Relaxed surfaces of Sb2CuSe4Ag (P21/m)

Miller indices refer to the conventional cell with roughly a = 6.4 Å, b = 4.0 Å, c = 15.6 Å, beta = 90.0°. A slab's termination, or an adsorbate's site, needn't be the most stable one. Unless it was free, the lattice is the bulk crystal's, which may come from another functional.

A (001) slab (2 Ag, 2 Cu, 4 Sb and 8 Se atoms), relaxed in r2SCAN+D4 with the first 7 atoms held:
16
Lattice="4.0134 0 0 0 6.4207 0 0 0 27.6482" pbc="T T F"
Se 1.003 3.99 11.238
Se 3.01 0.761 12.303
Cu 3.01 4.79 12.29
Se 3.01 4.217 14.649
Ag 3.01 1.603 14.796
Se 1.003 0.725 16.32
Sb 1.003 4.562 16.461
Se 1.003 5.659 7.096
Se 3.01 2.523 7.771
Cu 1.003 1.386 8.096
Sb 3.01 4.919 8.726
Sb 1.003 1.495 10.66
Sb 3.01 1.283 18.758
Se 3.01 5.123 18.83
Ag 1.003 3.961 20.025
Se 1.003 1.478 20.583

A (21-1) slab (10 Ag, 10 Cu, 20 Sb and 40 Se atoms), relaxed in r2SCAN+D4 with the first 30 atoms held:
80
Lattice="10.2789 0 0 -3.4878 15.7296 0 0 0 27.7376" pbc="T T F"
Cu 3.776 2.925 11.652
Se 6.814 6.997 11.704
Se 2.398 13.533 11.751
Se 7.384 11.183 11.869
Sb 2.066 7.201 12.171
Sb 0.387 15.302 12.221
Se 1.709 1.964 12.413
Se 5.959 14.752 12.839
Sb 7.281 1.415 13.031
Sb 5.602 9.516 13.082
Se 0.283 5.534 13.384
Se 5.27 3.184 13.502
Se 0.854 9.72 13.549
Cu 3.892 13.792 13.6
Ag 5.796 5.741 13.826
Ag -1.262 11.305 13.911
Cu 0.642 3.254 14.137
Se 3.68 7.326 14.189
Se -0.736 13.862 14.236
Se 4.25 11.512 14.354
Sb -1.068 7.53 14.656
Sb -2.747 15.631 14.706
Se 8.854 2.294 14.899
Se 2.825 15.082 15.324
Sb 4.146 1.744 15.517
Sb 2.467 9.845 15.567
Se 7.428 5.863 15.869
Se 2.135 3.513 15.987
Se 7.999 10.049 16.034
Cu 0.758 14.121 16.086
Sb 8.245 6.825 7.434
Se 1.896 14.202 7.97
Se 6.37 5.079 8.116
Sb 3.345 0.481 8.366
Se 1.065 2.275 8.467
Se 7.168 8.993 8.5
Se 5.562 13.512 8.947
Se -0.082 6.776 9.073
Se 0.31 10.643 9.104
Cu 0.339 12.918 9.277
Ag 1.292 4.606 9.485
Cu 6.738 3.338 9.584
Sb 5.172 6.975 9.719
Ag 4.708 11.383 9.837
Sb 3.56 14.968 9.755
Se 4.93 1.773 9.935
Se -1.193 14.498 10.257
Sb 0.024 1.168 10.528
Sb -1.373 9.289 10.498
Se 3.397 5.214 10.905
Cu 6.632 13.302 11.048
Se 3.945 9.399 11.09
Se 8.395 3.031 11.165
Ag -1.175 5.64 11.178
Ag 1.693 11.005 11.287
Ag 2.841 6.041 16.45
Se 0.588 7.647 16.647
Ag 5.709 11.406 16.559
Se 6.418 14.015 16.573
Cu 8.18 3.744 16.69
Se 1.136 11.832 16.832
Sb 7.997 0.148 17.21
Sb 5.907 7.757 17.239
Se 5.726 2.548 17.481
Se -0.396 15.273 17.802
Ag -0.174 5.663 17.901
Sb 0.974 2.079 17.983
Sb -0.639 10.071 18.019
Cu -2.204 13.708 18.153
Ag 3.242 12.44 18.253
Cu 4.195 4.128 18.46
Se 4.223 6.403 18.634
Se 4.616 10.27 18.664
Se 9.251 3.534 18.79
Se 7.644 8.053 19.238
Se 3.469 14.771 19.27
Sb 4.677 0.835 19.371
Se -1.837 11.967 19.622
Se 2.637 2.844 19.768
Sb 6.567 10.221 20.304

A (211) slab (10 Ag, 10 Cu, 20 Sb and 40 Se atoms), relaxed in r2SCAN+D4 with the first 32 atoms held:
80
Lattice="10.2789 0 0 2.7805 15.8699 0 0 0 27.8336" pbc="T T F"
Se 9.642 11.554 11.619
Cu 9.284 13.955 11.617
Se 0.832 2.162 11.712
Ag 8.053 5.772 11.774
Sb 6.404 1.447 12.127
Sb 7.859 9.591 12.249
Se 4.656 13.822 12.243
Se 5.937 7.164 12.614
Se 3.111 9.638 12.756
Se 4.393 2.979 13.127
Sb 11.469 7.211 13.122
Sb 12.924 15.355 13.244
Ag 11.274 11.029 13.597
Se 8.216 14.639 13.658
Cu 10.044 2.847 13.753
Se 9.686 5.248 13.752
Se 6.508 11.088 14.082
Cu 6.149 13.489 14.08
Se 7.977 1.696 14.175
Ag 4.919 5.306 14.237
Sb 3.27 0.981 14.59
Sb 4.725 9.125 14.712
Se 11.801 13.357 14.706
Se 2.803 6.698 15.078
Se 10.256 9.172 15.219
Se 1.259 2.513 15.591
Sb 8.334 6.745 15.585
Sb 9.79 14.889 15.707
Ag 8.14 10.564 16.06
Se 5.082 14.174 16.122
Cu 6.91 2.381 16.217
Se 6.552 4.782 16.215
Sb 2.364 2.008 7.502
Se 9.407 10.495 7.829
Se 10.553 3.54 7.937
Sb 7.588 8.397 8.409
Se 5.455 6.35 8.658
Se 2.638 11.707 8.776
Se 4.27 15.694 8.756
Ag 7.733 12.107 9.141
Se 4.103 2.527 9.301
Cu 5.763 4.218 9.459
Ag 10.884 5.436 9.618
Sb 9.543 1.728 9.683
Se 7.938 14.547 9.671
Sb 11.057 10.144 9.754
Cu 12.326 13.482 9.987
Se 9.24 7.432 10.088
Se 6.304 10.048 10.149
Sb 4.274 7.575 10.598
Se 7.55 3.417 10.712
Sb 6.001 15.793 10.784
Ag 3.77 11.608 11.147
Cu 2.934 3.232 11.247
Se 11.347 15.092 11.212
Se 2.518 5.642 11.336
Se 3.397 10.694 16.498
Se 4.847 1.243 16.621
Cu 2.981 13.104 16.586
Ag 2.145 4.728 16.687
Sb 10.193 0.543 17.049
Se 8.643 12.919 17.121
Sb 1.64 8.761 17.236
Se 9.889 6.288 17.685
Se 6.953 8.904 17.745
Cu 3.867 2.854 17.847
Sb 5.136 6.192 18.08
Se 8.256 1.789 18.162
Ag 5.309 10.9 18.215
Sb 6.651 14.607 18.151
Cu 10.431 12.118 18.375
Se 12.09 13.809 18.533
Ag 8.46 4.229 18.693
Se 1.644 0.642 19.077
Se 3.277 4.629 19.058
Se 10.738 9.986 19.175
Sb 8.605 7.938 19.425
Se 5.64 12.796 19.896
Se 6.787 5.84 20.005
Sb 3.551 14.328 20.331

A (013) slab (8 Ag, 8 Cu, 16 Sb and 32 Se atoms), relaxed in r2SCAN+D4 with the first 32 atoms held:
64
Lattice="6.4207 0 0 -0.5662 19.7009 0 0 0 25.5929" pbc="T T F"
Se 0.761 7.539 10.385
Cu 4.79 7.528 10.377
Ag 4.251 17.548 10.508
Se 1.638 17.664 10.598
Sb 1.472 4.973 10.939
Se 2.431 1.89 11.094
Sb 1.292 15.004 11.079
Se 5.13 15.115 11.165
Se 3.99 5.469 11.322
Se 0.725 11.944 11.252
Sb 4.562 12.055 11.337
Sb 4.949 2.385 11.477
Se 4.217 9.395 11.818
Ag 1.603 9.512 11.909
Cu 1.064 19.532 12.04
Se 5.094 19.521 12.031
Se 0.761 5.086 13.562
Cu 4.79 5.075 13.553
Ag 4.251 15.095 13.684
Se 1.638 15.212 13.774
Sb 1.472 2.52 14.116
Sb 1.292 12.551 14.255
Se 5.13 12.662 14.341
Se 1.865 19.138 14.271
Se 0.725 9.491 14.428
Se 3.99 3.016 14.499
Sb 4.562 9.603 14.514
Sb 4.383 19.634 14.653
Se 4.217 6.942 14.995
Ag 1.603 7.059 15.085
Cu 1.064 17.079 15.216
Se 5.094 17.068 15.208
Se 0.891 10.038 7.026
Se 2.086 0.501 7.255
Sb 1.443 7.687 7.758
Se 5.108 17.595 7.921
Sb 1.271 17.77 7.905
Se 2.35 4.372 8.003
Cu 5.216 9.946 8.004
Se 4.017 7.919 8.109
Se 0.851 14.403 8.061
Ag 4.475 0.184 8.153
Sb 4.825 14.679 8.425
Sb 4.69 4.976 8.618
Ag 1.515 11.877 8.723
Se 4.166 11.919 8.734
Cu 1.681 2.215 8.84
Se 5.683 2.343 8.949
Se 0.738 2.562 16.644
Cu 4.74 2.69 16.752
Se 1.689 12.687 16.859
Ag 4.339 12.73 16.87
Sb 1.165 19.63 16.975
Sb 1.029 9.927 17.168
Ag 1.945 4.722 17.44
Se 5.004 10.204 17.532
Se 1.838 16.688 17.484
Se 4.071 0.534 17.59
Cu 0.638 14.661 17.589
Sb 4.584 6.837 17.688
Se 0.747 7.011 17.672
Sb 4.411 16.919 17.834
Se 4.334 4.404 18.338
Se 4.963 14.568 18.566

A (10-2) slab (6 Ag, 6 Cu, 12 Sb and 24 Se atoms), relaxed in r2SCAN+D4:
48
Lattice="4.0134 0 0 0 19.8454 0 0 0 28.922" pbc="T T F"
Se 3.01 3.492 7.171
Cu 1.003 4.509 7.78
Se 3.01 9.501 7.866
Se 3.01 17.567 8.289
Sb 1.003 11.411 8.719
Ag 3.01 15.154 8.832
Sb 3.01 1.67 8.912
Se 1.003 6.474 8.992
Se 3.01 12.97 9.941
Sb 3.01 8.051 9.977
Sb 1.003 18.304 9.979
Se 1.003 2.439 10.54
Se 1.003 10.091 10.96
Ag 1.003 5.016 11.169
Cu 3.01 14.871 11.568
Se 1.003 16.225 11.572
Se 3.01 19.491 12.247
Cu 1.003 0.951 12.4
Ag 3.01 11 12.493
Se 3.01 5.577 12.873
Se 3.01 13.443 13.503
Sb 3.01 17.417 13.808
Sb 1.003 7.769 13.905
Se 1.003 2.444 14.276
Se 3.01 9.458 14.646
Sb 3.01 4.133 15.017
Sb 1.003 14.331 15.114
Se 1.003 18.305 15.419
Se 1.003 6.325 16.049
Ag 1.003 0.902 16.429
Cu 3.01 10.952 16.522
Se 1.003 12.257 16.675
Se 3.01 15.523 17.35
Cu 1.003 16.877 17.354
Ag 3.01 6.887 17.753
Se 3.01 1.811 17.962
Se 3.01 9.463 18.382
Sb 1.003 3.851 18.945
Sb 3.01 13.444 18.943
Se 1.003 18.778 18.981
Se 3.01 5.428 19.93
Sb 1.003 10.233 20.01
Ag 1.003 16.593 20.09
Sb 3.01 0.491 20.203
Se 1.003 14.181 20.633
Se 1.003 2.401 21.056
Cu 3.01 7.393 21.142
Se 1.003 8.41 21.751

A (11-2) slab (8 Ag, 8 Cu, 16 Sb and 32 Se atoms), relaxed in r2SCAN+D4:
64
Lattice="7.5719 0 0 2.8372 16.8965 0 0 0 28.1798" pbc="T T F"
Se 1.359 6.072 7.128
Sb 8.472 8.348 7.943
Cu 2.289 4.991 8.917
Se 3.4 16.888 8.899
Se 8.064 11.699 9.024
Se 3.188 9.183 9.074
Se 7.146 16.167 9.067
Sb 6.413 1.987 9.402
Se 4.479 4.678 9.551
Ag 4.751 7.231 9.649
Sb 2.691 1.082 9.943
Ag 7.007 13.856 10.07
Se 0.727 3.634 10.205
Se 7.27 7.707 10.255
Sb 2.565 11.621 10.458
Cu 9.1 16.359 10.483
Sb 6.648 10.158 11.147
Cu 7.867 5.667 11.471
Ag 3.185 8.53 11.695
Se 9.691 14.32 11.662
Sb 3.949 4.148 12.013
Se 5.961 1.323 12.068
Se 6.121 13.042 12.408
Se 2.158 0.464 12.483
Se 8.89 10.419 12.54
Se 2.343 6.2 12.629
Ag 4.335 14.868 12.877
Sb 0.531 2.619 12.956
Se 6.128 5.132 13.052
Se 5.266 8.988 13.294
Cu 4.171 0.895 13.666
Sb 8.295 13.46 13.758
Sb 4.494 11.3 14.421
Cu 5.781 6.969 14.514
Se 7.524 15.771 14.886
Se 3.824 2.731 15.128
Sb 1.849 5.244 15.223
Ag 8.455 9.892 15.303
Se 7.609 1.663 15.551
Se 3.9 14.34 15.64
Se 7.793 7.399 15.697
Se 6.668 11.717 15.772
Se 3.991 6.54 16.112
Sb 6.003 3.715 16.166
Se 3.098 10.439 16.518
Ag 9.604 16.23 16.485
Cu 2.085 2.197 16.709
Sb 6.141 14.602 17.032
Cu 3.689 8.4 17.697
Sb 2.652 13.139 17.722
Se 2.682 0.156 17.925
Se 1.653 4.229 17.974
Ag 5.782 10.904 18.109
Sb 7.261 6.781 18.237
Ag 5.201 0.632 18.531
Se 5.473 3.185 18.629
Sb 3.539 5.876 18.777
Se 5.644 8.593 19.112
Se 9.601 15.577 19.106
Se 4.725 13.061 19.156
Cu 7.663 2.872 19.263
Se 1.817 7.871 19.281
Sb 4.317 16.411 20.236
Se 1.021 1.791 21.052

A (210) slab (10 Ag, 10 Cu, 20 Sb and 40 Se atoms), relaxed in r2SCAN+D4:
80
Lattice="10.2789 0 0 -0.3537 15.5998 0 0 0 27.1806" pbc="T T F"
Se 0.037 9.015 7.255
Se 5.098 14.081 7.446
Se 3.426 10.527 8.003
Sb 3.285 0.273 8.122
Sb 8.547 7.074 8.083
Ag 8.683 10.835 8.345
Se 8.751 13.337 8.32
Se 1.007 2.142 8.377
Se 6.212 5.013 8.58
Cu 3.463 12.759 8.578
Sb 1.746 8.988 9.192
Sb 6.748 14.6 9.335
Se 7.236 8.916 9.562
Cu 6.515 3.072 9.771
Ag 1.477 4.21 9.759
Se 4.811 1.382 9.889
Se -0.136 6.323 9.915
Se 1.937 14.045 9.895
Sb 5.04 6.547 10.242
Sb 10.218 0.832 10.301
Ag 4.578 10.738 10.308
Cu 9.924 12.772 10.294
Se 0.368 10.563 10.901
Se 8.269 2.545 11.198
Se 5.609 12.974 11.195
Se 3.332 4.823 11.433
Cu 3.677 2.412 11.714
Sb 8.766 8.633 11.695
Ag 8.924 5.003 11.867
Sb 3.62 14.722 11.856
Se 3.998 8.984 12.203
Se 1.572 1.431 12.289
Se 6.726 6.453 12.288
Se 9.135 13.893 12.299
Sb 7.252 0.737 12.945
Sb 2.049 6.683 13.013
Ag 1.939 10.449 13.007
Cu 7.14 12.836 13.032
Se 7.46 10.429 13.196
Se 5.186 2.368 13.613
Se 2.482 12.947 13.568
Se 0.208 4.887 13.985
Cu 0.528 2.479 14.148
Ag 5.729 4.867 14.173
Sb 5.619 8.633 14.168
Sb 0.415 14.579 14.235
Se 8.812 1.423 14.882
Se 0.942 8.863 14.893
Se 6.095 13.885 14.892
Se 3.67 6.332 14.977
Sb 4.048 0.593 15.325
Ag 9.023 10.313 15.314
Sb 9.181 6.682 15.485
Cu 3.991 12.904 15.467
Se 4.336 10.492 15.747
Se 2.059 2.341 15.985
Se 9.678 12.77 15.983
Se 7.3 4.753 16.279
Cu 8.023 2.544 16.887
Ag 3.089 4.578 16.873
Sb 2.628 8.768 16.938
Sb 7.729 14.484 16.88
Se 5.73 1.271 17.285
Se 7.803 8.992 17.266
Se 2.857 13.933 17.291
Ag 6.19 11.106 17.421
Cu 1.153 12.244 17.41
Se 0.432 6.4 17.618
Sb 0.92 0.716 17.846
Sb 5.922 6.327 17.989
Cu 4.205 2.557 18.602
Se 1.456 10.303 18.6
Ag 9.264 4.481 18.836
Se 6.661 13.174 18.804
Se 9.196 1.978 18.861
Sb 9.399 8.242 19.097
Sb 4.382 15.043 19.059
Se 4.242 4.789 19.178
Se 2.569 1.234 19.735
Se 7.631 6.301 19.926

A (101) slab (8 Ag, 8 Cu, 16 Sb and 32 Se atoms), relaxed in r2SCAN+D4 with the first 20 atoms held:
64
Lattice="8.0269 0 0 0 17.0872 0 0 0 26.1189" pbc="T T F"
Se 1.003 8.764 11.594
Se 5.017 8.764 11.594
Ag 3.01 10.514 11.773
Ag 7.024 10.514 11.773
Sb 3.01 0.183 12.412
Sb 7.024 0.183 12.412
Se 1.003 2.018 12.369
Se 5.017 2.018 12.369
Se 1.003 14.737 12.496
Se 5.017 14.737 12.496
Sb 3.01 6.882 13.059
Sb 7.024 6.882 13.059
Cu 3.01 14.104 13.656
Cu 7.024 14.104 13.656
Se 1.003 5.37 14.115
Se 5.017 5.37 14.115
Se 3.01 11.717 14.098
Se 7.024 11.717 14.098
Cu 1.003 2.983 14.557
Cu 5.017 2.983 14.557
Se 1.104 2.944 7.853
Se 4.916 2.944 7.853
Sb 7.024 4.408 7.883
Se 3.01 8.784 8.003
Se 7.024 8.798 7.98
Cu 3.01 10.792 8.975
Cu 7.024 10.787 8.987
Cu 0.96 1.112 9.241
Cu 5.06 1.112 9.241
Sb 0.984 7.444 9.307
Sb 5.036 7.444 9.307
Se 3.01 16.982 9.82
Se 7.024 16.953 9.84
Sb 1.007 14.478 9.918
Sb 5.013 14.478 9.918
Se 3.01 12.669 10.174
Se 7.024 12.668 10.181
Ag 1.4 3.656 10.38
Ag 4.62 3.656 10.38
Se 7.024 5.28 10.44
Se 3.01 5.713 10.764
Sb 0.984 10.011 14.926
Sb 5.036 10.011 14.926
Se 7.024 8.047 15.578
Se 3.01 2.458 15.711
Se 7.024 2.453 15.708
Se 3.01 15.118 15.827
Se 7.024 15.148 15.803
Sb 1.028 17.051 15.863
Sb 4.992 17.051 15.863
Se 3.01 8.092 16.471
Ag 0.985 6.186 16.606
Ag 5.035 6.186 16.606
Ag 3.01 12.78 16.871
Ag 7.024 12.928 16.984
Se 0.899 11.066 17.379
Se 5.121 11.066 17.379
Se 1.012 0.358 18.302
Se 5.008 0.358 18.302
Sb 3.01 2.703 18.339
Sb 7.024 2.69 18.333
Sb 3.01 9.731 18.359
Se 0.992 4.548 18.533
Se 5.028 4.548 18.533

A (101) slab (12 Ag, 12 Cu, 24 Sb and 48 Se atoms), relaxed in r2SCAN+D4 with the first 16 atoms held:
96
Lattice="8.0269 0 0 0 17.0872 0 0 0 31.9783" pbc="T T F"
Cu 1.003 2.983 14.557
Cu 5.017 2.983 14.557
Sb 1.003 10.205 15.154
Sb 5.017 10.205 15.154
Se 3.01 2.35 15.717
Se 7.024 2.35 15.717
Se 3.01 15.07 15.844
Se 7.024 15.07 15.844
Sb 1.003 16.904 15.801
Sb 5.017 16.904 15.801
Ag 1.003 6.573 16.44
Ag 5.017 6.573 16.44
Se 3.01 8.323 16.619
Se 7.024 8.323 16.619
Se 1.003 11.389 17.454
Se 5.017 11.389 17.454
Sb 7.024 4.102 7.801
Se 1.127 2.729 7.863
Se 4.893 2.729 7.863
Se 3.01 8.8 7.924
Se 7.024 8.803 7.931
Cu 3.01 10.75 9.045
Cu 7.024 10.754 9.046
Sb 1.01 7.382 9.157
Sb 5.01 7.382 9.157
Cu 0.958 0.972 9.336
Cu 5.062 0.972 9.336
Sb 1.007 14.428 9.94
Sb 5.013 14.428 9.94
Se 3.01 16.932 9.901
Se 7.024 16.887 9.973
Ag 0.844 3.729 10.31
Ag 5.176 3.729 10.31
Se 3.01 12.625 10.275
Se 7.024 12.63 10.276
Se 3.01 5.448 10.669
Se 7.024 5.623 10.758
Se 1.006 8.655 11.41
Se 5.015 8.655 11.41
Ag 3.01 10.346 11.798
Ag 7.024 10.345 11.794
Se 0.996 2.034 12.36
Se 5.024 2.034 12.36
Sb 3.01 0.186 12.492
Se 1.009 14.839 12.507
Se 5.011 14.839 12.507
Sb 7.024 0.188 12.556
Sb 3.01 6.764 12.895
Sb 7.024 6.812 13.097
Cu 3.01 14.092 13.673
Cu 7.024 14.091 13.667
Se 3.01 11.691 14.029
Se 7.024 11.693 14.023
Se 1.011 5.357 14.119
Se 5.009 5.357 14.119
Ag 3.01 13.141 17.618
Ag 7.024 13.174 17.696
Se 1.002 4.616 18.198
Se 5.018 4.616 18.198
Sb 3.01 2.787 18.287
Sb 7.024 2.79 18.288
Se 1.036 0.201 18.361
Se 4.984 0.201 18.361
Sb 3.01 9.547 18.924
Sb 7.024 9.494 18.949
Cu 7.024 16.768 19.498
Cu 3.01 16.508 19.578
Se 1.022 8.009 19.947
Se 4.999 8.009 19.947
Se 3.01 14.137 20
Se 7.024 14.208 20.149
Cu 1.002 5.628 20.371
Cu 5.018 5.628 20.371
Sb 0.92 12.47 21.067
Sb 5.1 12.47 21.067
Se 3.01 5.033 21.482
Se 7.024 5.124 21.522
Se 3.01 0.78 21.575
Se 7.024 0.636 21.684
Sb 0.97 2.606 21.673
Sb 5.05 2.606 21.673
Ag 0.496 8.91 22.384
Ag 5.524 8.91 22.384
Se 3.01 10.66 22.494
Se 7.024 11.072 22.595
Ag 3.01 15.579 22.579
Ag 7.024 15.472 22.865
Se 1.091 13.864 23.333
Se 4.93 13.864 23.333
Se 1.017 3.023 24.121
Se 5.003 3.023 24.121
Sb 3.01 5.327 24.092
Sb 7.024 5.372 24.138
Se 0.999 7.183 24.234
Se 5.021 7.183 24.234
Sb 3.01 12.315 24.368
